Relaxed surfaces of Eu3GaO (P21/m)

Miller indices refer to the conventional cell with roughly a = 7.5 Å, b = 10.0 Å, c = 6.8 Å, beta = 105.9°. A slab's termination, or an adsorbate's site, needn't be the most stable one. Unless it was free, the lattice is the bulk crystal's, which may come from another functional.

A (021) slab (48 Eu, 16 Ga and 16 O atoms), relaxed in r2SCAN with the first 32 atoms held:
80
Lattice="7.4011 0 0 3.6626 16.535 0 0 0 30.6678" pbc="T T F"
Eu 3.71 5.263 12.706
Eu 7.424 5.483 12.762
O 1.869 3.767 13.345
O 5.57 3.767 13.345
Ga 2.171 7.903 13.343
Ga 5.24 7.905 13.341
O 3.701 12.034 13.345
O 7.401 12.034 13.345
Ga 5.23 16.165 13.347
Ga 9.562 16.163 13.349
Eu 3.716 2.051 13.929
Eu 7.429 2.27 13.984
Eu 9.261 11.011 14.611
Eu 5.547 11.005 14.837
Eu 7.426 14.148 14.872
Eu 3.672 14.003 14.982
Eu 1.898 4.806 15.685
Eu 5.545 4.661 15.795
Eu 7.424 7.804 15.83
Eu 3.71 7.798 16.057
Eu 1.879 0.004 16.683
Eu 5.593 0.224 16.739
Ga 3.409 2.646 17.319
Ga 7.741 2.644 17.32
O 1.869 6.775 17.323
O 5.57 6.775 17.323
Ga 3.399 10.906 17.325
Ga 7.731 10.904 17.326
O 3.701 15.043 17.323
O 7.401 15.043 17.323
Eu 5.547 13.327 17.906
Eu 9.261 13.546 17.962
Eu 5.528 15.29 7.66
Eu 9.224 15.016 7.95
Eu 3.694 1.783 8.111
Eu 7.45 1.838 8.084
Eu 5.576 10.486 8.581
Eu 9.224 10.946 8.841
O 1.878 0.7 9.282
O 5.557 0.781 9.268
O 3.814 9.087 9.406
Ga 4.079 13.154 9.367
Ga 6.986 13.198 9.385
Ga 3.14 4.71 9.491
O 7.334 9.084 9.468
Ga 7.97 4.754 9.561
Eu 5.547 7.24 9.727
Eu 1.886 7.637 9.74
Eu 3.673 16.209 10.649
Eu 7.39 16.224 10.84
Eu 5.575 2.918 10.913
Eu 1.836 2.523 11.167
Eu 3.734 10.036 11.682
Eu 7.379 9.857 11.82
Eu 9.252 13.061 11.89
Eu 5.546 13.021 12.102
Eu 7.425 5.788 18.566
Eu 3.719 5.748 18.777
Eu 5.592 8.952 18.848
Eu 9.237 8.773 18.986
Eu 3.733 16.287 19.501
Eu 5.581 2.585 19.827
Eu 7.396 15.891 19.755
Eu 1.896 2.6 20.018
Eu 3.684 11.172 20.927
Eu 7.424 11.569 20.94
Ga 5.001 14.055 21.107
O 5.638 9.726 21.199
Ga 9.831 14.099 21.177
Ga 5.985 5.611 21.282
Ga 1.491 5.655 21.3
O 9.157 9.721 21.262
O 3.751 1.493 21.4
O 7.43 1.574 21.386
Eu 3.746 7.863 21.826
Eu 7.395 8.323 22.087
Eu 1.858 0.437 22.583
Eu 5.615 0.492 22.557
Eu 3.747 3.794 22.717
Eu 7.443 3.519 23.008

A (010) slab (48 Eu, 16 Ga and 16 O atoms), relaxed in r2SCAN with the first 48 atoms held:
80
Lattice="7.4011 0 0 3.6626 13.1876 0 0 0 35.2322" pbc="T T F"
Eu 1.854 1.721 12.54
Eu 3.685 8.315 12.54
Eu 5.542 1.579 12.717
Eu 7.373 8.173 12.717
O 0 0 13.11
O 3.701 0 13.11
O 1.831 6.594 13.11
O 5.532 6.594 13.11
Eu 3.691 5.014 13.503
Eu 5.522 11.608 13.503
Eu 7.378 4.873 13.68
Eu 9.21 11.467 13.68
Eu 3.672 0.583 15.604
Eu 7.426 0.765 15.604
Ga 2.161 3.291 15.604
Ga 5.23 3.293 15.604
Eu 5.503 7.176 15.604
Eu 9.257 7.359 15.604
Ga 3.992 9.885 15.604
Ga 7.062 9.887 15.604
Eu 7.378 4.873 17.528
Eu 9.21 11.467 17.528
Eu 3.691 5.014 17.705
Eu 5.522 11.608 17.705
O 0 0 18.097
O 3.701 0 18.097
O 1.831 6.594 18.097
O 5.532 6.594 18.097
Eu 5.542 1.579 18.49
Eu 7.373 8.173 18.49
Eu 1.854 1.721 18.667
Eu 3.685 8.315 18.667
Ga 4.002 3.301 20.591
Ga 7.071 3.303 20.591
Eu 1.806 5.829 20.591
Eu 5.561 6.011 20.591
Ga 5.834 9.894 20.591
Ga 8.903 9.897 20.591
Eu 3.638 12.423 20.591
Eu 7.392 12.605 20.591
Eu 1.854 1.721 22.515
Eu 3.685 8.315 22.515
Eu 5.542 1.579 22.692
Eu 7.373 8.173 22.692
O 0 0 23.085
O 3.701 0 23.085
O 1.831 6.594 23.085
O 5.532 6.594 23.085
Eu 3.808 5.399 7.543
Eu 5.639 11.993 7.543
Eu 5.594 1.268 8.265
Eu 7.425 7.862 8.265
O 0.348 0.163 8.429
O 3.447 0.297 8.395
O 2.18 6.756 8.429
O 5.278 6.891 8.395
Eu 1.831 1.984 8.826
Eu 3.663 8.578 8.826
Ga 4.176 3.325 10.47
Ga 6.008 9.919 10.47
Ga 6.898 3.295 10.618
Eu 1.832 5.768 10.581
Eu 5.57 6.079 10.624
Ga 8.73 9.889 10.618
Eu 3.663 12.361 10.581
Eu 7.401 12.673 10.624
Eu 3.699 5.029 23.408
Eu 5.531 11.623 23.408
Eu 7.372 4.854 23.573
Eu 9.203 11.448 23.573
Ga 2.373 3.13 25.424
Ga 4.204 9.723 25.424
Eu 7.39 0.614 25.508
Ga 5.035 3.197 25.506
Eu 9.221 7.207 25.508
Ga 6.866 9.79 25.506
Eu 3.709 0.366 25.648
Eu 5.541 6.959 25.648
Eu 7.467 3.946 27.205
Eu 9.298 10.54 27.205
